Relaxed structures: ZrGe2 on GaP(001)

The contact is strained to fit the semiconductor's face, in one or more orientations, and the learned potential PET-MAD chose the terminations. DFT then relaxed each cell, with the semiconductor's middle held.

A periodic cell with two interfaces (Ga32Ge24P36Zr16), relaxed in r2SCAN:
108
Lattice="7.7075 0 0 0 7.7075 0 1.9352 0.0034 35.9928" pbc="T T T"
P 3.854 1.927 0.681
P 7.707 1.927 0.681
P 3.854 5.781 0.681
P 7.707 5.781 0.681
Ga 1.927 1.927 2.044
Ga 5.781 1.927 2.044
Ga 1.927 5.781 2.044
Ga 5.781 5.781 2.044
P 1.927 0 3.406
P 5.781 0 3.406
P 1.927 3.854 3.406
P 5.781 3.854 3.406
Ga 3.854 0 4.769
Ga 7.707 0 4.769
Ga 3.854 3.854 4.769
Ga 7.707 3.854 4.769
P 3.854 1.927 6.131
P 7.708 1.927 6.131
P 3.854 5.781 6.131
P 7.708 5.781 6.131
Ga 1.927 1.928 7.496
Ga 5.781 1.928 7.496
Ga 1.927 5.781 7.496
Ga 5.781 5.781 7.496
P 1.928 0.001 8.866
P 5.782 0.001 8.866
P 1.928 3.854 8.866
P 5.781 3.854 8.866
Ga 3.855 0.001 10.25
Ga 7.709 0.001 10.25
Ga 3.855 3.855 10.25
Ga 7.709 3.855 10.25
P 3.858 1.929 11.795
P 7.712 1.929 11.795
P 3.858 5.782 11.795
P 7.712 5.783 11.795
Zr 1.933 0.003 12.814
Zr 5.786 0.003 12.814
Zr 1.933 3.856 12.814
Zr 5.786 3.856 12.814
Ge 3.859 0.003 14.908
Ge 7.713 0.003 14.908
Ge 1.933 1.93 14.917
Ge 5.787 1.93 14.917
Ge 3.859 3.857 14.908
Ge 7.713 3.857 14.908
Ge 1.933 5.784 14.917
Ge 5.787 5.784 14.917
Zr 3.86 1.931 17.094
Zr 7.714 1.931 17.094
Zr 3.86 5.784 17.094
Zr 7.714 5.784 17.094
Ge 1.933 0.003 17.813
Ge 5.787 0.003 17.813
Ge 1.933 3.857 17.813
Ge 5.787 3.857 17.813
Ge 3.86 0.005 19.552
Ge 7.714 0.005 19.552
Ge 3.86 3.859 19.552
Ge 7.714 3.859 19.552
Zr 1.934 1.932 20.26
Zr 5.787 1.932 20.26
Zr 1.934 5.785 20.26
Zr 5.787 5.785 20.26
Ge 1.934 0.005 22.443
Ge 5.787 0.005 22.443
Ge 1.934 3.859 22.443
Ge 5.787 3.859 22.443
Ge 3.86 1.932 22.45
Ge 7.714 1.932 22.45
Ge 3.86 5.785 22.45
Ge 7.714 5.785 22.45
Zr 3.861 0.005 24.541
Zr 7.714 0.005 24.541
Zr 3.861 3.858 24.541
Zr 7.714 3.858 24.541
P 1.934 1.931 25.565
P 5.788 1.931 25.565
P 1.934 5.785 25.565
P 5.788 5.785 25.565
Ga 3.862 1.93 27.108
Ga 7.715 1.93 27.108
Ga 3.862 5.784 27.108
Ga 7.715 5.784 27.108
P 3.862 0.003 28.493
P 7.716 0.003 28.493
P 3.862 3.857 28.493
P 7.716 3.857 28.493
Ga 1.935 0.003 29.86
Ga 5.789 0.003 29.86
Ga 1.935 3.857 29.86
Ga 5.789 3.857 29.86
P 1.935 1.93 31.224
P 5.789 1.93 31.224
P 1.935 5.784 31.224
P 5.789 5.784 31.224
Ga 3.862 1.93 32.587
Ga 7.716 1.93 32.587
Ga 3.862 5.784 32.587
Ga 7.716 5.784 32.587
P 3.862 0.003 33.949
P 7.716 0.003 33.949
P 3.862 3.857 33.949
P 7.716 3.857 33.949
Ga 1.935 0.003 35.312
Ga 5.789 0.003 35.312
Ga 1.935 3.857 35.312
Ga 5.789 3.857 35.312

A periodic cell with two interfaces (Ga40Ge30P45Zr21), relaxed in r2SCAN:
136
Lattice="3.8537 7.7075 0 -7.7075 3.8537 0 4.4668 1.6263 36.5879" pbc="T T T"
P 0 1.927 0.681
P -3.854 5.781 0.681
P 0 5.781 0.681
P -3.854 9.634 0.681
P 0 9.634 0.681
Ga -1.927 1.927 2.044
Ga -5.781 5.781 2.044
Ga -1.927 5.781 2.044
Ga 1.927 5.781 2.044
Ga -1.927 9.634 2.044
P -5.781 3.854 3.406
P -1.927 3.854 3.406
P 1.927 3.854 3.406
P -1.927 7.707 3.406
P 1.927 7.707 3.406
Ga -3.854 3.854 4.769
Ga 0 3.854 4.769
Ga -3.854 7.708 4.769
Ga 0 7.707 4.769
Ga 3.854 7.707 4.769
P 0.091 1.913 6.104
P -3.855 5.781 6.147
P -0.094 5.796 6.104
P -3.846 9.64 6.119
P -0.013 9.629 6.118
Ga -1.858 1.912 7.366
Ga 1.853 5.797 7.368
Ga -1.929 9.636 7.541
Ga -5.728 5.735 7.582
Ga -1.982 5.827 7.584
P 1.923 7.709 8.707
P -1.887 3.776 8.754
P 1.882 3.931 8.754
P -2.009 7.768 9.014
P -1.851 11.504 9.014
Ga 3.766 7.346 10.147
Ga 0.083 8.077 10.149
Ga -3.647 3.175 10.212
Ga -0.004 3.854 10.193
Ga -4.066 8.392 10.211
P 3.546 8.79 12.05
P 0.307 6.644 12.056
P 2.821 3.523 12.199
P -2.824 4.204 12.197
P -1.929 9.643 12.504
Zr -0.001 3.865 12.914
Zr 0.718 9.259 12.95
Zr -5.373 4.631 13.012
Zr 3.133 6.177 12.95
Zr -2.336 6.952 13.013
Ge 1.154 2.33 15.123
Ge -1.539 2.699 15.11
Ge 1.538 5.031 15.111
Ge -1.158 5.401 15.124
Ge 1.926 7.719 15.12
Ge -3.854 5.792 15.156
Ge 4.621 7.346 15.159
Ge -0.767 8.092 15.161
Ge -3.472 8.485 15.17
Ge -0.383 10.807 15.17
Zr 2.692 3.48 17.338
Zr -2.694 4.252 17.336
Zr 0.395 6.551 17.326
Zr 3.457 8.888 17.324
Zr -1.928 9.649 17.329
Ge 0.001 3.866 18.023
Ge -5.4 4.635 18.001
Ge 3.088 6.182 18.001
Ge -2.313 6.95 18.003
Ge 0.766 9.259 18.008
Ge 1.547 5.03 19.777
Ge -3.857 5.79 19.773
Ge 4.621 7.336 19.77
Ge -0.771 8.106 19.773
Ge 2.305 10.414 19.778
Zr 1.157 2.32 20.481
Zr 4.244 4.645 20.496
Zr -1.155 5.41 20.482
Zr 1.933 7.726 20.52
Zr -0.404 10.794 20.514
Ge 0.016 3.872 22.627
Ge -2.705 4.234 22.646
Ge -2.324 6.939 22.65
Ge 2.706 3.487 22.665
Ge 3.106 6.181 22.72
Ge 0.386 6.572 22.659
Ge 6.133 8.5 22.68
Ge 3.486 8.879 22.689
Ge 0.76 9.259 22.711
Ge -1.954 9.645 22.724
Zr 1.495 4.991 24.78
Zr -3.851 5.79 24.772
Zr -0.812 7.998 24.84
Zr 2.382 10.496 24.79
Zr 4.617 7.402 24.896
P -1.145 5.364 25.529
P 1.202 2.507 25.719
P -0.526 10.866 25.744
P 1.949 7.754 25.751
P 4.281 4.344 25.95
Ga -1.626 3.954 27.444
Ga 2.56 3.461 27.534
Ga -1.465 7.491 27.522
Zr 0.74 9.37 27.483
Ga 3.153 7.346 27.78
Ga 5.853 7.426 27.752
P 2.512 5.398 28.981
P -1.38 5.633 29.045
P 6.429 9.332 29.036
P 2.629 9.276 29.158
P -1.333 9.385 29.151
Ga 0.608 5.499 30.4
Ga 4.369 5.447 30.47
Ga -3.248 5.476 30.453
Ga 0.65 9.326 30.538
Ga 4.566 9.362 30.483
P 0.613 3.553 31.819
P 4.467 3.553 31.819
P 0.613 7.407 31.819
P 4.467 7.407 31.819
P 0.613 11.261 31.819
Ga 2.54 3.553 33.182
Ga -1.314 7.407 33.182
Ga 2.54 7.407 33.182
Ga 6.394 7.407 33.182
Ga 2.54 11.261 33.182
P -1.314 5.48 34.544
P 2.54 5.48 34.544
P -1.314 9.334 34.544
P 2.54 9.334 34.544
P 6.394 9.334 34.544
Ga -3.241 5.48 35.907
Ga 0.613 5.48 35.907
Ga 4.467 5.48 35.907
Ga 0.613 9.334 35.907
Ga 4.467 9.334 35.907

A periodic cell with two interfaces (Ga30Ge24P32Zr16), relaxed in r2SCAN:
102
Lattice="7.7075 0 0 0 7.7075 0 1.9301 -2.191 33.656" pbc="T T T"
P 3.854 1.927 0.681
P 7.707 1.927 0.681
P 3.854 5.781 0.681
P 7.707 5.781 0.681
Ga 1.927 1.927 2.044
Ga 5.781 1.927 2.044
Ga 1.927 5.781 2.044
Ga 5.781 5.781 2.044
P 1.927 0 3.406
P 5.781 0 3.406
P 1.927 3.854 3.406
P 5.781 3.854 3.406
Ga 3.854 0 4.769
Ga 7.708 0 4.769
Ga 3.854 3.854 4.769
Ga 7.708 3.854 4.769
P 3.856 1.876 6.146
P 7.709 1.876 6.146
P 3.855 5.828 6.13
P 7.709 5.828 6.13
Ga 1.929 1.774 7.51
Ga 5.783 1.774 7.51
Ga 1.929 5.989 7.496
Ga 5.782 5.989 7.496
P 1.933 3.881 8.543
P 5.786 3.881 8.543
P 1.931 -0.029 9.189
P 5.785 -0.029 9.189
Ga 3.859 4.442 9.962
Ga 7.713 4.442 9.962
Zr 1.932 2.309 10.616
Zr 5.786 2.309 10.616
Zr 3.859 -0.606 11.141
Zr 7.713 -0.606 11.141
Ge 1.933 4.976 11.765
Ge 5.787 4.976 11.765
Ge 3.859 2.112 12.53
Ge 7.713 2.112 12.53
Ge 1.932 0.386 12.924
Ge 5.786 0.386 12.924
Ge 3.859 5.402 13.557
Ge 7.713 5.402 13.557
Zr 1.933 3.319 14.163
Zr 5.787 3.319 14.163
Zr 3.86 0.227 14.925
Zr 7.713 0.227 14.925
Ge 1.933 5.839 15.481
Ge 5.787 5.839 15.481
Ge 3.86 3.07 16.175
Ge 7.714 3.07 16.175
Ge 1.933 1.383 16.576
Ge 5.786 1.383 16.576
Ge 3.86 6.283 17.286
Ge 7.713 6.283 17.286
Zr 1.934 4.194 17.866
Zr 5.787 4.194 17.866
Zr 3.859 1.137 18.568
Zr 7.713 1.137 18.568
Ge 1.933 -0.926 19.182
Ge 5.786 -0.926 19.182
Ge 3.86 3.934 19.935
Ge 7.714 3.934 19.935
Ge 1.933 2.181 20.25
Ge 5.786 2.181 20.249
Ge 3.86 -0.555 20.964
Ge 7.714 -0.555 20.964
Zr 1.933 5.154 21.47
Zr 5.787 5.154 21.47
Zr 3.86 1.918 22.246
Zr 7.713 1.918 22.246
P 1.932 -0.175 23.088
P 5.786 -0.176 23.088
P 1.933 3.53 23.518
P 5.786 3.53 23.519
Ga 3.858 -0.211 24.63
Ga 7.712 -0.211 24.63
Ga 3.859 3.566 24.936
Ga 7.713 3.566 24.936
P 3.859 5.592 26.101
P 7.711 5.592 26.101
P 3.858 1.605 26.203
P 7.711 1.605 26.203
Ga 1.931 1.647 27.545
Ga 5.785 1.648 27.546
Ga 1.931 5.538 27.493
Ga 5.785 5.538 27.493
P 1.93 -0.264 28.887
P 5.784 -0.264 28.887
P 1.93 3.59 28.887
P 5.784 3.59 28.887
Ga 3.857 -0.264 30.25
Ga 7.711 -0.264 30.25
Ga 3.857 3.59 30.25
Ga 7.711 3.59 30.25
P 3.857 1.663 31.612
P 7.711 1.663 31.612
P 3.857 5.516 31.612
P 7.711 5.516 31.612
Ga 1.93 1.663 32.975
Ga 5.784 1.663 32.975
Ga 1.93 5.516 32.975
Ga 5.784 5.516 32.975
